Relaxed structures: SnSb3

In SnSb3, one Sb atom in 24 was replaced by Al, Si or Pb. All runs used one cell of 32 atoms, in which the atoms and the lattice relaxed.

SnSb3 (R-3m), relaxed in r2SCAN:
{"group": "R-3m", "cell": {"a": 8.603, "c": 11.602}, "sites": [["Sb", "18h", 0.0059, 0.5029, 0.231], ["Sn", "6c", 0, 0, 0.2386]]}

Al substituting for Sb in SnSb3 (R-3m), 1 in 24, relaxed in r2SCAN:
32
Lattice="-8.6024 4.9666 -3.7409 -8.6163 -4.9745 3.7667 -0.0001 9.9492 3.7667" pbc="T T T"
Sb -10.8 3.685 -2.642
Sb -6.398 3.694 -2.635
Sb -8.591 7.511 -2.642
Sn -8.58 4.954 -1.058
Sb -10.819 -1.297 1.113
Sb -6.41 -1.269 1.125
Sn -12.903 2.452 1.109
Sb -15.124 6.249 1.083
Sb -10.713 6.185 1.131
Sb -2.106 6.186 1.125
Sn -8.575 9.949 1.109
Sb -12.974 9.973 1.083
Sb -4.286 10.018 1.113
Sb -8.558 2.579 1.187
Sb -6.513 6.122 1.187
Sn -4.489 2.592 1.331
Sb -4.286 -0.07 2.638
Sb -2.082 3.747 2.638
Sb -15.118 3.783 2.644
Sb -10.835 11.201 2.644
Sb -12.904 -0.108 2.677
Sn -8.62 0.01 2.661
Sb -10.704 3.742 2.652
Al -6.648 3.838 2.701
Sb -8.592 7.399 2.652
Sn -12.916 7.457 2.679
Sn -4.318 7.46 2.661
Sb -6.358 11.23 2.677
Sn -8.511 4.914 4.805
Sb -8.614 2.418 6.423
Sb -10.756 6.21 6.385
Sb -6.401 6.251 6.423

Al substituting for Sb in SnSb3 (R-3m), 1 in 24, relaxed in PBEsol:
32
Lattice="-8.5749 4.9507 -3.4867 -8.6119 -4.9158 3.621 -0.0488 9.916 3.621" pbc="T T T"
Sb -10.776 3.7 -2.484
Sb -6.419 3.706 -2.547
Sb -8.593 7.482 -2.484
Sn -8.541 4.931 -0.872
Sb -6.441 -1.224 1.006
Sb -2.161 6.19 1.006
Sb -10.804 -1.238 1.066
Sn -12.949 2.519 1.084
Sb -8.581 2.58 1.119
Sb -6.525 6.141 1.119
Sb -10.756 6.21 1.069
Sn -8.656 9.955 1.084
Sb -4.33 9.975 1.066
Sn -4.49 2.592 1.152
Sb -4.26 -0.042 2.6
Sb -2.093 3.71 2.6
Sb -12.856 -0.042 2.682
Sn -8.575 0.005 2.664
Sb -10.706 3.73 2.672
Sn -12.89 7.442 2.724
Sb -8.584 7.406 2.672
Sn -4.292 7.423 2.664
Sb -6.391 11.155 2.682
Sb -15.091 3.755 2.751
Al -6.549 3.781 2.768
Sb -10.797 11.192 2.751
Sb -6.549 1.374 4.546
Sb -4.464 4.985 4.546
Sn -8.629 4.982 4.588
Sb -8.608 2.467 6.235
Sb -6.44 6.221 6.235
Sb -10.826 6.25 6.294

Al substituting for Sb in SnSb3 (R-3m), 1 in 24, relaxed in HSE06:
32
Lattice="-8.5635 4.9441 -3.7399 -8.5734 -4.9557 3.7518 0.0051 9.9026 3.7518" pbc="T T T"
Sb -10.752 3.662 -2.651
Sb -8.548 7.481 -2.651
Sb -6.361 3.673 -2.638
Sn -8.543 4.933 -1.086
Sb -10.77 -1.302 1.096
Sb -6.372 -1.269 1.118
Sn -12.834 2.43 1.122
Sb -10.65 6.149 1.116
Sb -15.054 6.202 1.064
Sb -2.087 6.153 1.118
Sb -12.898 9.936 1.064
Sn -8.522 9.9 1.122
Sb -4.257 9.979 1.096
Sb -8.529 2.563 1.158
Sb -6.484 6.105 1.158
Sn -4.479 2.586 1.376
Sb -4.262 -0.086 2.629
Sn -8.582 0.009 2.627
Sb -10.643 3.725 2.636
Sb -2.057 3.734 2.629
Sb -15.053 3.764 2.625
Sn -12.856 7.422 2.632
Sb -8.548 7.355 2.636
Sn -4.299 7.428 2.627
Sb -10.786 11.154 2.625
Sb -12.841 -0.13 2.665
Al -6.662 3.847 2.68
Sb -6.308 11.185 2.665
Sn -8.455 4.881 4.812
Sb -10.697 6.176 6.35
Sb -8.565 2.389 6.399
Sb -6.352 6.223 6.399

Si substituting for Sb in SnSb3 (R-3m), 1 in 24, relaxed in r2SCAN:
32
Lattice="-8.5907 4.9599 -3.8136 -8.5803 -4.9577 3.7916 0.0034 9.9096 3.7916" pbc="T T T"
Sb -10.783 3.699 -2.689
Sb -6.385 3.686 -2.674
Sb -8.595 7.489 -2.689
Sn -8.577 4.952 -1.112
Sb -10.764 -1.282 1.123
Sb -6.383 -1.271 1.127
Sn -12.867 2.461 1.074
Sb -15.062 6.187 1.08
Sb -10.682 6.168 1.113
Sb -2.091 6.164 1.127
Sn -8.565 9.912 1.074
Sb -12.889 9.95 1.08
Sb -4.272 9.963 1.123
Sb -8.464 2.613 1.215
Sb -6.495 6.023 1.215
Sn -4.52 2.609 1.299
Sb -4.297 -0.045 2.649
Sb -10.673 3.741 2.635
Sb -2.11 3.743 2.649
Sb -15.081 3.768 2.618
Si -6.603 3.812 2.642
Sb -8.576 7.373 2.635
Sb -10.803 11.176 2.618
Sb -12.867 -0.077 2.654
Sn -8.574 0.023 2.676
Sn -12.876 7.434 2.674
Sn -4.307 7.413 2.676
Sb -6.367 11.182 2.654
Sn -8.49 4.902 4.79
Sb -8.569 2.424 6.43
Sb -10.713 6.185 6.398
Sb -6.384 6.209 6.43

Si substituting for Sb in SnSb3 (R-3m), 1 in 24, relaxed in PBEsol:
32
Lattice="-8.5447 4.9333 -3.6372 -8.5412 -4.9324 3.6301 0.001 9.8631 3.6301" pbc="T T T"
Sb -10.727 3.659 -2.625
Sb -6.359 3.672 -2.62
Sb -8.532 7.46 -2.625
Sn -8.537 4.929 -1.021
Sb -10.715 -1.279 1.018
Sb -6.358 -1.262 1.014
Sn -12.806 2.464 1.003
Sb -10.634 6.14 1.006
Sb -2.086 6.138 1.014
Sb -14.988 6.193 0.962
Sb -12.857 9.883 0.962
Sn -8.537 9.859 1.003
Sb -4.25 9.919 1.018
Sb -8.394 2.607 1.122
Sb -6.455 5.966 1.122
Sn -4.472 2.582 1.176
Sb -12.808 -0.066 2.607
Sn -8.541 0.022 2.595
Sb -4.266 -0.047 2.594
Sb -10.616 3.721 2.595
Sb -2.092 3.718 2.594
Sb -14.993 3.773 2.575
Si -6.528 3.769 2.628
Sb -8.531 7.333 2.595
Sn -12.814 7.398 2.604
Sn -4.29 7.386 2.595
Sb -10.764 11.098 2.575
Sb -6.347 11.125 2.607
Sn -8.472 4.892 4.581
Sb -8.532 2.414 6.228
Sb -10.698 6.176 6.236
Sb -6.356 6.182 6.228

Si substituting for Sb in SnSb3 (R-3m), 1 in 24, relaxed in HSE06:
32
Lattice="-8.5476 4.935 -3.7903 -8.54 -4.9326 3.7748 0.0018 9.8622 3.7748" pbc="T T T"
Sb -10.736 3.674 -2.677
Sb -6.345 3.663 -2.663
Sb -8.549 7.461 -2.677
Sn -8.532 4.926 -1.118
Sb -10.72 -1.28 1.114
Sb -6.347 -1.269 1.119
Sn -12.807 2.45 1.092
Sb -10.626 6.135 1.108
Sb -2.074 6.131 1.119
Sb -14.997 6.156 1.074
Sb -12.83 9.91 1.074
Sn -8.525 9.867 1.092
Sb -4.251 9.924 1.114
Sb -8.423 2.61 1.207
Sb -6.472 5.989 1.207
Sn -4.501 2.599 1.315
Sb -4.274 -0.054 2.639
Sn -8.534 0.023 2.646
Sb -10.615 3.727 2.63
Sb -2.09 3.728 2.639
Sb -15.015 3.754 2.618
Sb -8.535 7.33 2.63
Sn -12.814 7.398 2.649
Sn -4.287 7.379 2.646
Sb -10.759 11.126 2.618
Sb -12.804 -0.087 2.65
Si -6.582 3.8 2.654
Sb -6.326 11.132 2.65
Sn -8.454 4.881 4.789
Sb -8.528 2.406 6.406
Sb -10.672 6.162 6.381
Sb -6.347 6.183 6.406

Pb substituting for Sb in SnSb3 (R-3m), 1 in 24, relaxed in r2SCAN (doubtful: two programs disagree under PBEsol):
32
Lattice="-8.6262 4.9803 -3.8159 -8.6324 -4.9908 3.8201 0.006 9.9713 3.8201" pbc="T T T"
Sb -10.827 3.69 -2.67
Sb -6.431 3.713 -2.664
Sb -8.609 7.531 -2.67
Sn -8.624 4.979 -1.1
Sb -10.851 -1.281 1.14
Sn -12.943 2.482 1.104
Sb -8.671 2.528 1.115
Sn -4.269 2.465 1.102
Sb -6.525 6.245 1.115
Sn -8.621 9.968 1.104
Sb -4.316 10.037 1.14
Sb -6.431 -1.267 1.156
Sb -15.153 6.184 1.173
Sb -10.741 6.202 1.158
Sb -2.118 6.203 1.156
Sb -12.932 10.031 1.173
Sb -12.945 -0.065 2.656
Sb -4.301 -0.071 2.655
Sn -8.641 0.013 2.696
Sb -15.143 3.733 2.694
Sb -10.727 3.751 2.652
Sb -2.089 3.761 2.655
Sb -8.612 7.414 2.652
Sn -12.938 7.47 2.721
Sn -4.331 7.477 2.696
Sb -10.804 11.248 2.694
Sb -6.416 11.243 2.656
Pb -6.513 3.76 2.769
Sn -8.612 4.972 4.953
Sb -8.639 2.411 6.502
Sb -10.862 6.271 6.502
Sb -6.407 6.276 6.502

Pb substituting for Sb in SnSb3 (R-3m), 1 in 24, relaxed in PBEsol (doubtful: two programs disagree under PBEsol):
32
Lattice="-8.6116 4.9719 -3.5385 -8.6441 -4.9614 3.6292 -0.0254 9.9667 3.6292" pbc="T T T"
Sb -6.445 3.721 -2.562
Sb -10.822 3.723 -2.526
Sb -8.635 7.511 -2.526
Sn -8.591 4.96 -0.905
Sb -6.463 -1.243 1.018
Sb -8.732 2.506 1.006
Sn -4.295 2.48 0.987
Sb -2.155 6.219 1.018
Sb -6.536 6.309 1.006
Sb -10.847 -1.248 1.052
Sn -12.984 2.506 1.057
Sb -15.174 6.233 1.111
Sb -10.784 6.226 1.061
Sb -12.985 10.025 1.111
Sn -8.663 9.991 1.057
Sb -4.343 10.018 1.052
Sb -4.288 -0.053 2.616
Sb -2.098 3.741 2.616
Sb -12.924 -0.046 2.659
Sn -8.617 -0.007 2.672
Sb -15.144 3.734 2.719
Sb -10.749 3.742 2.657
Pb -6.5 3.753 2.712
Sb -8.615 7.438 2.657
Sn -12.933 7.467 2.715
Sn -4.302 7.466 2.672
Sb -10.805 11.248 2.719
Sb -6.422 11.215 2.659
Sn -8.685 5.014 4.638
Sb -8.644 2.458 6.252
Sb -10.864 6.272 6.286
Sb -6.451 6.257 6.252

Pb substituting for Sb in SnSb3 (R-3m), 1 in 24, relaxed in HSE06:
32
Lattice="-8.5917 4.9604 -3.8018 -8.5895 -4.9669 3.7923 0.0067 9.9222 3.7923" pbc="T T T"
Sb -10.786 3.67 -2.672
Sb -6.397 3.693 -2.663
Sb -8.571 7.506 -2.672
Sn -8.591 4.96 -1.118
Sb -10.805 -1.277 1.118
Sb -6.395 -1.264 1.139
Sn -12.881 2.472 1.102
Sb -8.629 2.523 1.09
Sn -4.248 2.452 1.11
Sb -15.088 6.152 1.143
Sb -10.687 6.17 1.134
Sb -6.5 6.212 1.09
Sb -2.102 6.17 1.139
Sn -8.581 9.919 1.102
Sb -12.872 9.991 1.143
Sb -4.296 9.996 1.118
Sb -12.886 -0.069 2.636
Sb -4.28 -0.081 2.643
Sb -10.672 3.74 2.634
Sb -2.07 3.747 2.643
Sb -8.575 7.372 2.634
Sb -6.383 11.195 2.636
Sn -8.604 0.015 2.66
Sb -15.082 3.721 2.667
Pb -6.495 3.75 2.75
Sn -12.882 7.438 2.676
Sn -4.315 7.443 2.66
Sb -10.764 11.201 2.667
Sn -8.568 4.947 4.935
Sb -8.596 2.389 6.462
Sb -10.822 6.248 6.457
Sb -6.367 6.25 6.462
